Relaxed point defects in CdGa2Se4 (R3)

Each is one defect in a periodic cell, named by the atoms that it adds and removes. Nearby atoms may have rearranged, and its site needn't be the most stable one. Unless it was free, the lattice is the bulk crystal's, which may come from another functional.

La in place of one Cd atom (Cd8Ga18LaSe36, charge +1), loosely relaxed in r2SCAN+rVV10:
63
Lattice="0 0 9.6394 7.1384 12.3641 0 -7.1384 12.3641 0" pbc="T T T"
Se 1.168 21.286 0.025
Se 3.609 13.229 0.054
Se -4.59 15.042 0.075
Se 2.519 17.347 0.218
Se -0.493 14.19 0.333
Se -1.742 18.181 0.375
La -2.503 6.818 2.068
Cd 1.87 6.601 2.444
Ga -3.32 11.239 2.363
Ga 3.283 13.203 2.448
Ga 1.036 21.098 2.446
Ga -0.922 3.716 2.46
Ga 4.214 9.587 2.451
Cd 0.465 10.461 2.495
Ga -4.43 15.158 2.486
Se 0.518 1.916 3.013
Se -5.643 11.001 2.984
Se 5.091 11.758 3.052
Se 3.882 15.551 3.114
Se -1.917 9.534 3.212
Se -2.708 13.507 3.172
Se -1.204 20.359 3.167
Se 1.037 12.955 3.282
Se -3.485 17.221 3.294
Se 2.092 19.132 3.352
Se -0.357 5.722 3.597
Se 2.267 8.916 3.596
Cd 0.56 2.304 5.641
Cd -5.54 10.818 5.612
Ga -2.833 13.618 5.646
Ga 3.841 15.448 5.582
Ga -1.088 20.382 5.647
Cd 4.875 11.752 5.68
Ga 1.154 12.792 5.701
Ga -3.752 17.313 5.708
Ga 2.503 19.402 5.717
Se -2.775 5.432 6.153
Se 1.545 15.117 6.231
Se -3.645 9.128 6.342
Se -1.975 15.803 6.251
Se 0.361 18.551 6.329
Se 3.815 7.297 6.392
Se -1.099 12.019 6.376
Se 1.132 4.736 6.523
Se 2.493 10.965 6.504
Se 5.382 14.111 6.742
Se -4.832 13.062 6.755
Se -0.612 22.397 6.77
Ga -2.717 5.523 8.55
Ga -3.739 9.211 8.766
Ga -0.984 12.164 8.848
Ga 1.253 4.538 8.927
Ga 3.9 7.233 8.857
Ga 2.654 11.152 8.908
Cd 1.772 14.929 8.866
Cd -2.201 15.85 8.877
Cd 0.525 18.85 8.922
Se -1.829 7.737 9.039
Se 1.601 6.846 9.487
Se 0.473 10.351 9.486
Se -3.27 11.502 9.539
Se -1.065 3.953 9.604
Se 4.386 9.537 9.625

La in place of one Cd atom (Cd8Ga18LaSe36, charge -1), loosely relaxed in r2SCAN+rVV10:
63
Lattice="0 0 9.6394 7.1384 12.3641 0 -7.1384 12.3641 0" pbc="T T T"
Se 3.58 13.224 0.012
Se -0.435 14.145 0.344
Se -4.538 15.023 0.256
Se -1.626 18.206 0.34
Se -0.947 3.975 0.396
La -2.494 6.413 2.014
Ga 0.934 21.138 2.236
Ga 4.181 9.639 2.431
Ga -3.272 11.107 2.399
Ga 3.29 13.199 2.399
Cd 1.959 6.564 2.549
Cd 0.383 10.375 2.493
Ga -0.652 3.646 2.744
Ga -4.316 15.098 2.663
Se -5.632 10.979 2.926
Se 5.102 11.785 3.029
Se 3.977 15.48 3.038
Se 1.937 19.181 3.058
Se -1.282 20.41 3.12
Se -1.927 9.367 3.226
Se 1.053 12.887 3.266
Se -2.638 13.4 3.291
Se 0.714 1.841 3.394
Se -3.385 17.19 3.423
Se 2.272 8.95 3.611
Se -0.198 5.761 3.77
Ga 3.696 15.598 5.45
Ga 2.291 19.452 5.448
Se -3.002 5.603 5.502
Cd -5.562 10.803 5.561
Ga -1.199 20.455 5.596
Cd 4.822 11.914 5.658
Ga 1.126 12.797 5.692
Ga -2.858 13.557 5.751
Ga -3.795 17.293 5.83
Cd 0.547 2.325 5.99
Se 1.45 15.123 6.194
Se 0.214 18.61 6.225
Se -3.738 9.07 6.306
Se 3.749 7.313 6.442
Se -1.101 11.977 6.424
Se -2.032 15.749 6.373
Se 2.486 10.985 6.488
Se 5.206 14.283 6.743
Se -0.697 22.488 6.683
Se 1.109 4.757 6.759
Se -4.837 12.957 6.886
Ga -2.085 5.365 7.992
Ga -3.753 9.141 8.77
Cd 0.684 18.827 8.843
Ga 3.944 7.245 8.902
Ga 2.631 11.158 8.897
Ga -0.985 12.111 8.897
Cd 1.796 15.035 8.86
Cd -2.18 15.827 9.003
Se -1.879 7.768 9.143
Ga 1.25 4.526 9.186
Se 2.766 17.385 9.443
Se 0.488 10.297 9.477
Se 1.053 21.38 9.481
Se 1.678 6.86 9.608
Se 4.398 9.577 9.611
Se -3.258 11.481 9.595

La in place of one Cd atom (Cd8Ga18LaSe36, atomic moments summing to 0.6 μB), loosely relaxed in r2SCAN+rVV10:
63
Lattice="0 0 9.6394 7.1384 12.3641 0 -7.1384 12.3641 0" pbc="T T T"
Se 3.584 13.24 0.029
Se 2.543 17.364 0.057
Se -1.05 4.057 0.199
Se -4.608 15.049 0.173
Se -0.492 14.167 0.328
Se -1.716 18.196 0.343
La -2.463 6.54 1.997
Ga 1.002 21.102 2.33
Ga 4.212 9.627 2.425
Ga -3.284 11.147 2.371
Ga 3.284 13.221 2.421
Cd 1.909 6.585 2.491
Cd 0.423 10.409 2.489
Ga -0.722 3.642 2.622
Ga -4.359 15.112 2.582
Se -5.627 10.976 2.937
Se 5.098 11.791 3.032
Se 3.962 15.528 3.094
Se -1.238 20.383 3.122
Se -1.916 9.399 3.168
Se -2.654 13.433 3.228
Se 2.031 19.137 3.178
Se 0.667 1.832 3.261
Se 1.046 12.918 3.269
Se -3.438 17.203 3.359
Se 2.288 8.939 3.589
Se -0.262 5.739 3.698
Ga 3.783 15.52 5.529
Ga 2.407 19.438 5.546
Cd -5.547 10.817 5.562
Ga -1.137 20.415 5.596
Cd 4.861 11.838 5.665
Ga 1.14 12.786 5.691
Ga -2.835 13.586 5.69
Ga -3.777 17.307 5.767
Cd 0.571 2.309 5.856
Se -2.888 5.528 5.868
Se 1.501 15.113 6.202
Se 0.296 18.577 6.241
Se -3.683 9.108 6.293
Se -2.007 15.781 6.309
Se 3.787 7.308 6.399
Se -1.097 11.991 6.395
Se 2.499 10.978 6.494
Se 1.123 4.746 6.652
Se -0.645 22.435 6.707
Se -4.81 12.992 6.827
Se 5.297 14.195 6.767
Ga -2.616 5.447 8.311
Ga -3.776 9.196 8.736
Cd 1.754 14.96 8.843
Cd 0.547 18.867 8.846
Ga 3.908 7.26 8.865
Ga 2.639 11.161 8.902
Ga -1.001 12.131 8.866
Cd -2.232 15.835 8.934
Se -1.913 7.723 9.032
Ga 1.22 4.564 9.071
Se 1.627 6.886 9.542
Se 0.474 10.326 9.474
Se 4.401 9.573 9.602
Se -3.28 11.495 9.562
Se 1.087 21.344 9.561

La in place of one Cd atom (Cd8Ga18LaSe36, charge +1), relaxed in HSE06:
63
Lattice="0 0 9.6394 7.1384 12.3641 0 -7.1384 12.3641 0" pbc="T T T"
Se 1.174 21.276 0.034
Se 3.6 13.22 0.056
Se -4.591 15.051 0.073
Se 2.528 17.35 0.223
Se -0.494 14.183 0.316
Se -1.749 18.186 0.359
La -2.495 6.824 2.057
Cd 1.863 6.604 2.449
Ga -3.325 11.239 2.359
Ga 3.285 13.202 2.448
Ga -0.919 3.713 2.46
Ga 4.224 9.586 2.45
Cd 0.459 10.459 2.493
Ga -4.427 15.16 2.482
Ga 1.04 21.107 2.455
Se 0.527 1.926 3.021
Se -5.642 11.007 2.988
Se 5.084 11.758 3.054
Se 3.886 15.551 3.111
Se -1.917 9.534 3.195
Se -2.711 13.509 3.17
Se -1.194 20.356 3.168
Se 1.045 12.951 3.285
Se -3.499 17.222 3.303
Se 2.092 19.138 3.354
Se -0.371 5.724 3.591
Se 2.272 8.919 3.581
Cd -5.533 10.817 5.616
Ga -2.825 13.625 5.64
Ga 3.839 15.448 5.571
Ga -1.088 20.385 5.646
Cd 0.561 2.301 5.654
Cd 4.877 11.747 5.688
Ga 1.157 12.794 5.703
Ga -3.752 17.31 5.717
Ga 2.495 19.392 5.724
Se -2.78 5.432 6.155
Se 1.554 15.11 6.237
Se -3.65 9.11 6.346
Se -1.976 15.806 6.253
Se 0.355 18.556 6.329
Se 3.821 7.292 6.393
Se -1.094 12.03 6.38
Se 1.134 4.732 6.524
Se 2.492 10.971 6.506
Se -4.822 13.059 6.745
Se 5.376 14.111 6.73
Se -0.606 22.398 6.765
Ga -2.717 5.522 8.547
Ga -3.74 9.203 8.763
Ga -0.989 12.155 8.846
Ga 1.249 4.542 8.929
Ga 3.893 7.244 8.855
Ga 2.645 11.15 8.91
Cd 1.776 14.933 8.875
Cd -2.201 15.849 8.881
Cd 0.527 18.846 8.931
Se -1.837 7.733 9.038
Se 1.601 6.843 9.49
Se 0.469 10.35 9.484
Se -3.273 11.488 9.538
Se -1.063 3.958 9.606
Se 4.383 9.547 9.626

La in place of one Cd atom (Cd8Ga18LaSe36, atomic moments summing to 0.6 μB), relaxed in HSE06:
63
Lattice="0 0 9.6394 7.1384 12.3641 0 -7.1384 12.3641 0" pbc="T T T"
Se 3.578 13.233 0.034
Se 2.559 17.37 0.064
Se -1.038 4.064 0.222
Se -4.596 15.046 0.178
Se -0.485 14.162 0.323
Se -1.714 18.199 0.329
La -2.462 6.546 1.988
Ga 1.005 21.109 2.315
Ga 4.218 9.623 2.432
Ga -3.283 11.147 2.366
Ga 3.286 13.22 2.424
Cd 1.902 6.583 2.508
Cd 0.424 10.408 2.494
Ga -0.72 3.643 2.615
Ga -4.362 15.112 2.583
Se -5.622 10.977 2.939
Se 5.091 11.789 3.037
Se 3.968 15.528 3.079
Se -1.225 20.383 3.121
Se -1.914 9.398 3.152
Se -2.659 13.435 3.226
Se 2.03 19.144 3.164
Se 0.664 1.844 3.27
Se 1.05 12.917 3.27
Se -3.449 17.199 3.368
Se 2.291 8.937 3.586
Se -0.281 5.734 3.692
Ga 3.775 15.527 5.509
Ga 2.396 19.434 5.534
Cd -5.55 10.814 5.569
Ga -1.146 20.424 5.593
Cd 4.858 11.841 5.674
Ga 1.144 12.798 5.69
Ga -2.834 13.589 5.686
Se -2.898 5.534 5.843
Ga -3.775 17.301 5.774
Cd 0.57 2.308 5.872
Se 1.506 15.115 6.212
Se 0.287 18.591 6.233
Se -3.692 9.095 6.294
Se -2.011 15.779 6.318
Se 3.786 7.3 6.403
Se -1.089 12.006 6.398
Se 2.495 10.989 6.495
Se 1.128 4.743 6.659
Se -0.651 22.44 6.704
Se -4.806 12.987 6.822
Se 5.287 14.204 6.752
Ga -2.608 5.453 8.296
Ga -3.777 9.18 8.731
Cd 0.556 18.855 8.846
Ga 3.898 7.259 8.868
Ga 2.631 11.163 8.901
Ga -0.998 12.129 8.865
Cd 1.763 14.971 8.858
Cd -2.223 15.83 8.948
Se -1.909 7.727 9.043
Ga 1.223 4.554 9.078
Se 0.474 10.329 9.478
Se 1.088 21.336 9.549
Se 1.628 6.87 9.556
Se 4.385 9.575 9.61
Se -3.273 11.475 9.557

La in place of one Cd atom (Cd8Ga18LaSe36, charge -1), relaxed in HSE06:
63
Lattice="0 0 9.6394 7.1384 12.3641 0 -7.1384 12.3641 0" pbc="T T T"
Se 3.579 13.221 0.008
Se -0.424 14.145 0.335
Se -4.527 15.025 0.253
Se -1.628 18.21 0.324
Se -0.95 3.968 0.415
La -2.51 6.412 2.006
Ga 0.947 21.15 2.24
Ga 4.189 9.635 2.438
Ga -3.276 11.109 2.386
Ga 3.29 13.205 2.391
Cd 0.382 10.369 2.5
Cd 1.941 6.56 2.562
Ga -0.648 3.629 2.744
Ga -4.315 15.092 2.656
Se -5.629 10.988 2.931
Se 5.091 11.788 3.029
Se 3.984 15.482 3.034
Se 1.936 19.189 3.069
Se -1.265 20.41 3.119
Se -1.93 9.373 3.214
Se 1.058 12.883 3.262
Se -2.642 13.398 3.289
Se 0.723 1.84 3.404
Se -3.403 17.184 3.432
Se 2.278 8.942 3.605
Se -0.23 5.747 3.753
Ga 3.691 15.602 5.442
Se -3.002 5.602 5.47
Ga 2.288 19.442 5.457
Cd -5.563 10.801 5.567
Ga -1.201 20.459 5.592
Cd 4.822 11.912 5.663
Ga 1.129 12.804 5.688
Ga -2.853 13.562 5.744
Ga -3.781 17.283 5.837
Cd 0.548 2.323 6.002
Se 1.458 15.118 6.205
Se 0.207 18.619 6.222
Se -3.748 9.062 6.306
Se 3.753 7.3 6.437
Se -1.094 11.991 6.428
Se -2.023 15.747 6.375
Se 2.484 10.994 6.49
Se 5.205 14.285 6.728
Se -0.699 22.488 6.68
Se 1.131 4.746 6.766
Se -4.83 12.954 6.875
Ga -2.049 5.383 7.966
Ga -3.77 9.146 8.764
Cd 0.688 18.821 8.845
Ga 3.937 7.245 8.897
Ga 2.62 11.163 8.897
Ga -0.988 12.111 8.899
Cd 1.812 15.053 8.873
Cd -2.17 15.824 9.012
Ga 1.242 4.519 9.199
Se -1.905 7.786 9.175
Se 0.482 10.3 9.483
Se 2.776 17.405 9.45
Se 1.047 21.373 9.484
Se 1.678 6.845 9.616
Se 4.378 9.576 9.616
Se -3.263 11.481 9.588
